Relaxed point defects in YWN3 (C2/c)

Each is one defect in a periodic cell, named by the atoms that it adds and removes. Nearby atoms may have rearranged, and its site needn't be the most stable one. Unless it was free, the lattice is the bulk crystal's, which may come from another functional.

Fe in place of one Y atom (FeN36W12Y11, charge +3, atomic moments summing to 1.9 μB), loosely relaxed in r2SCAN:
60
Lattice="0 -9.4843 0 -8.7443 0 -5.8033 7.7507 -4.7421 -5.823" pbc="T T T"
N -0.219 -5.623 -10.612
W 0.851 -10.475 -10.277
Y -1.561 -13.106 -10.175
Fe -1.559 -6.723 -10.175
N -2.901 -5.626 -9.739
N -3.488 -12.096 -9.519
N -0.397 -10.037 -8.846
N -1.18 -7.279 -8.559
N -3.806 -9.536 -8.431
N 1.745 -4.703 -8.399
N 4.495 -11.75 -7.89
N -1.215 -3.703 -7.833
N 4.392 -8.385 -7.675
W -0.429 -8.737 -7.561
W 5.12 -13.333 -7.38
Y 2.821 -10.331 -7.272
Y 2.817 -6.623 -7.276
Y -2.675 -5.556 -7.271
W -5.851 -3.923 -7.31
Y -2.7 -11.423 -7.244
W -5.015 -8.659 -7.212
W 0.51 -3.848 -7.16
N 1.238 -8.38 -6.882
N -4.326 -7.055 -6.823
N 1.144 -11.748 -6.66
N -4.107 -3.762 -6.664
N -1.55 -9.368 -6.153
N -7.061 -4.807 -6.091
N 3.88 -4.702 -6.142
N 6.805 -7.271 -5.992
N 6.025 -10.037 -5.703
N -4.91 -9.484 -5.505
N 0.585 -4.755 -5.505
N -7.376 -7.367 -4.997
N -2.326 -5.766 -4.979
N -2.119 -2.399 -4.951
N 3.048 -10.486 -4.906
N 3.312 -7.118 -4.936
W -1.488 -10.289 -4.47
W 3.989 -5.546 -4.485
Y 1.605 -8.62 -4.393
Y -3.773 -7.53 -4.414
W 4.781 -10.463 -4.264
Y -3.738 -3.878 -4.334
Y 1.666 -2.789 -4.31
W -0.636 -5.538 -4.249
W -6.117 -0.795 -4.238
N -0.003 -7.132 -3.77
N -5.168 -5.747 -3.806
N -5.435 -2.365 -3.791
N 0.202 -10.511 -3.738
N -2.703 -9.507 -3.207
N 2.797 -4.748 -3.213
N -0.568 -4.623 -2.564
N 1.986 -8.506 -2.062
N 2.2 -2.323 -1.905
Y 0.568 -6.682 -1.472
Y 0.552 -0.823 -1.449
W -1.693 -3.991 -1.163
N -0.904 -8.448 -0.89

Fe in place of one Y atom (FeN36W12Y11, charge -3, atomic moments summing to 2.1 μB), loosely relaxed in r2SCAN:
60
Lattice="0 -9.4843 0 -8.7443 0 -5.8033 7.7507 -4.7421 -5.823" pbc="T T T"
N -0.151 -5.704 -10.688
N -0.093 -11.92 -10.598
W 0.758 -10.366 -10.285
Fe -1.536 -13.208 -10.248
Y -1.554 -7.465 -10.167
N -2.982 -11.949 -9.777
N -3.017 -5.792 -9.618
N -0.417 -9.426 -9.074
N -3.869 -9.642 -8.326
N 1.688 -4.816 -8.319
N 4.237 -8.447 -7.86
N 4.523 -11.747 -7.824
N -1.008 -7.014 -7.817
N -1.211 -3.752 -7.828
W 5.169 -13.371 -7.403
W -0.328 -8.612 -7.385
W -5.835 -3.878 -7.384
Y -2.57 -11.463 -7.334
Y 2.816 -10.361 -7.267
Y 2.809 -6.719 -7.266
Y -2.656 -5.536 -7.347
W -5.015 -8.65 -7.14
W 0.476 -3.898 -7.137
N 1.115 -11.756 -6.706
N 1.396 -8.465 -6.692
N -4.262 -7.075 -6.746
N -4.094 -3.666 -6.745
N -1.54 -9.53 -6.185
N -6.994 -4.86 -6.205
N 3.956 -4.811 -6.238
N 6.04 -9.414 -5.452
N -4.996 -9.395 -5.395
N 0.557 -4.711 -5.427
N 3.135 -10.595 -4.922
N 3.325 -7.178 -4.913
N -2.373 -5.759 -4.933
N -2.131 -2.47 -4.899
W -1.467 -10.341 -4.486
W 4.04 -5.577 -4.508
Y -3.785 -7.517 -4.382
Y -3.832 -3.902 -4.384
W 4.885 -10.397 -4.263
Y 1.707 -8.652 -4.339
Y 1.648 -2.779 -4.341
W -0.66 -5.608 -4.229
W -6.181 -0.843 -4.211
N 0.241 -10.497 -3.778
N 0.013 -7.216 -3.808
N -5.252 -5.846 -3.785
N -5.508 -2.471 -3.836
N -2.674 -9.438 -3.29
N 2.863 -4.645 -3.312
N -0.586 -4.787 -2.535
N 1.996 -8.412 -1.988
N 2.153 -2.304 -1.984
Y 0.494 -6.709 -1.393
Y 0.543 -0.784 -1.366
W -1.792 -3.871 -1.331
N -0.89 -8.481 -0.88
N -1.087 -2.283 -0.896

Fe in place of one Y atom (FeN36W12Y11, charge -2, atomic moments summing to 3 μB), loosely relaxed in r2SCAN:
60
Lattice="0 -9.4843 0 -8.7443 0 -5.8033 7.7507 -4.7421 -5.823" pbc="T T T"
N -0.14 -5.723 -10.699
N -0.053 -11.949 -10.586
W 0.751 -10.378 -10.279
Fe -1.548 -13.216 -10.237
Y -1.554 -7.46 -10.174
N -3.026 -11.963 -9.761
N -3.011 -5.791 -9.618
N -0.427 -9.438 -9.067
N -3.855 -9.611 -8.352
N 1.696 -4.793 -8.342
N 4.243 -8.454 -7.854
N 4.523 -11.751 -7.831
N -0.99 -7.014 -7.812
N -1.215 -3.744 -7.842
W 5.167 -13.367 -7.386
W -0.331 -8.617 -7.378
W -5.847 -3.879 -7.374
Y -2.586 -11.466 -7.338
Y 2.814 -10.362 -7.266
Y 2.811 -6.707 -7.27
Y -2.653 -5.532 -7.348
W 0.474 -3.889 -7.154
W -5.01 -8.634 -7.149
N 1.103 -11.75 -6.705
N 1.389 -8.46 -6.692
N -4.28 -7.056 -6.743
N -4.106 -3.671 -6.739
N -1.545 -9.516 -6.173
N -7.021 -4.845 -6.18
N 3.944 -4.795 -6.209
N 6.059 -9.431 -5.476
N -4.98 -9.413 -5.425
N 0.558 -4.719 -5.449
N 3.143 -10.593 -4.924
N 3.344 -7.189 -4.911
N -2.368 -5.764 -4.932
N -2.13 -2.467 -4.91
W -1.467 -10.346 -4.478
W 4.037 -5.587 -4.496
Y -3.784 -7.528 -4.376
Y -3.83 -3.906 -4.383
W 4.892 -10.398 -4.273
Y 1.708 -8.657 -4.337
Y 1.655 -2.784 -4.342
W -0.653 -5.605 -4.241
W -6.17 -0.845 -4.223
N 0.242 -10.504 -3.775
N 0.007 -7.212 -3.804
N -5.262 -5.842 -3.791
N -5.499 -2.464 -3.821
N -2.668 -9.452 -3.266
N 2.848 -4.669 -3.286
N -0.576 -4.765 -2.553
N 1.999 -8.409 -1.991
N 2.175 -2.298 -1.975
Y 0.491 -6.713 -1.398
Y 0.539 -0.785 -1.368
W -1.785 -3.867 -1.342
N -0.891 -8.469 -0.861
N -1.121 -2.266 -0.908

Fe in place of one Y atom (FeN36W12Y11, charge +2, atomic moments summing to 2.8 μB), loosely relaxed in r2SCAN:
60
Lattice="0 -9.4843 0 -8.7443 0 -5.8033 7.7507 -4.7421 -5.823" pbc="T T T"
N -0.21 -5.665 -10.638
W 0.845 -10.46 -10.274
Y -1.562 -13.153 -10.176
Fe -1.559 -6.792 -10.175
N -2.907 -5.661 -9.712
N -3.461 -12.089 -9.543
N -0.364 -9.979 -8.845
N -3.816 -9.544 -8.426
N -1.175 -7.199 -8.429
N 1.735 -4.718 -8.403
N 4.476 -11.765 -7.879
N -1.216 -3.697 -7.835
N 4.381 -8.372 -7.706
W -0.424 -8.694 -7.546
W 5.121 -13.342 -7.378
Y -2.698 -11.425 -7.255
Y 2.816 -10.315 -7.274
Y 2.818 -6.634 -7.275
Y -2.655 -5.591 -7.273
W -5.845 -3.921 -7.32
W -5.019 -8.661 -7.204
W 0.508 -3.855 -7.164
N 1.25 -8.365 -6.845
N -4.327 -7.06 -6.795
N 1.158 -11.76 -6.666
N -4.108 -3.751 -6.67
N -1.559 -9.359 -6.148
N 6.798 -7.197 -6.118
N -7.051 -4.809 -6.102
N 3.886 -4.713 -6.139
N 6.001 -9.985 -5.7
N -4.926 -9.492 -5.499
N 0.579 -4.753 -5.504
N -7.409 -7.352 -4.976
N -2.328 -5.772 -4.963
N -2.123 -2.399 -4.963
N 3.048 -10.489 -4.91
N 3.325 -7.136 -4.931
W -1.488 -10.289 -4.48
W 4.005 -5.563 -4.481
Y 1.61 -8.624 -4.385
Y -3.785 -7.537 -4.409
W 4.784 -10.455 -4.272
Y -3.737 -3.885 -4.34
Y 1.671 -2.792 -4.317
W -0.636 -5.541 -4.24
W -6.13 -0.818 -4.241
N 0.204 -10.513 -3.753
N 0.003 -7.134 -3.758
N -5.169 -5.75 -3.808
N -5.445 -2.388 -3.795
N -2.7 -9.506 -3.21
N 2.809 -4.753 -3.219
N -0.562 -4.615 -2.572
N 1.989 -8.494 -2.056
N 2.205 -2.322 -1.926
Y 0.568 -6.681 -1.461
Y 0.534 -0.85 -1.447
W -1.696 -3.954 -1.174
N -0.904 -8.441 -0.89

Fe in place of one Y atom (FeN36W12Y11, atomic moments summing to 4.7 μB), loosely relaxed in r2SCAN:
60
Lattice="0 -9.4843 0 -8.7443 0 -5.8033 7.7507 -4.7421 -5.823" pbc="T T T"
N -0.135 -5.646 -10.675
W 0.835 -10.437 -10.272
Y -1.561 -13.214 -10.175
Fe -1.559 -6.871 -10.173
N -2.983 -5.645 -9.67
N -3.409 -12.047 -9.542
N -0.343 -9.938 -8.855
N -3.82 -9.527 -8.417
N 1.738 -4.717 -8.391
N -1.113 -7.185 -8.256
N 4.476 -11.768 -7.876
N 4.332 -8.392 -7.772
N -1.215 -3.696 -7.835
W -0.392 -8.685 -7.499
W 5.121 -13.35 -7.381
Y -2.692 -11.423 -7.261
Y 2.814 -10.307 -7.274
Y 2.816 -6.666 -7.272
Y -2.645 -5.616 -7.302
W -5.848 -3.903 -7.326
W -5.018 -8.645 -7.197
W 0.509 -3.865 -7.162
N 1.299 -8.389 -6.778
N -4.334 -7.044 -6.776
N 1.155 -11.767 -6.669
N -4.109 -3.736 -6.688
N 6.74 -7.183 -6.29
N 3.886 -4.713 -6.153
N -1.566 -9.382 -6.126
N -7.049 -4.791 -6.112
N 5.984 -9.943 -5.691
N -4.899 -9.475 -5.498
N 0.582 -4.756 -5.5
N -7.462 -7.309 -4.98
N -2.333 -5.776 -4.964
N -2.128 -2.418 -4.961
N 3.051 -10.513 -4.909
N 3.34 -7.151 -4.92
W -1.485 -10.308 -4.476
W 3.995 -5.551 -4.475
Y 1.648 -8.623 -4.378
Y -3.77 -7.539 -4.406
W 4.796 -10.432 -4.276
Y -3.773 -3.884 -4.345
Y 1.656 -2.793 -4.319
W -0.638 -5.561 -4.247
W -6.12 -0.81 -4.247
N 0.209 -10.518 -3.753
N 0.004 -7.155 -3.76
N -5.171 -5.776 -3.81
N -5.461 -2.409 -3.807
N -2.699 -9.502 -3.217
N 2.781 -4.732 -3.221
N -0.557 -4.636 -2.597
N 1.989 -8.476 -2.039
N 2.214 -2.302 -1.943
Y 0.559 -6.68 -1.455
Y 0.525 -0.874 -1.416
W -1.727 -3.943 -1.222
N -0.905 -8.439 -0.89
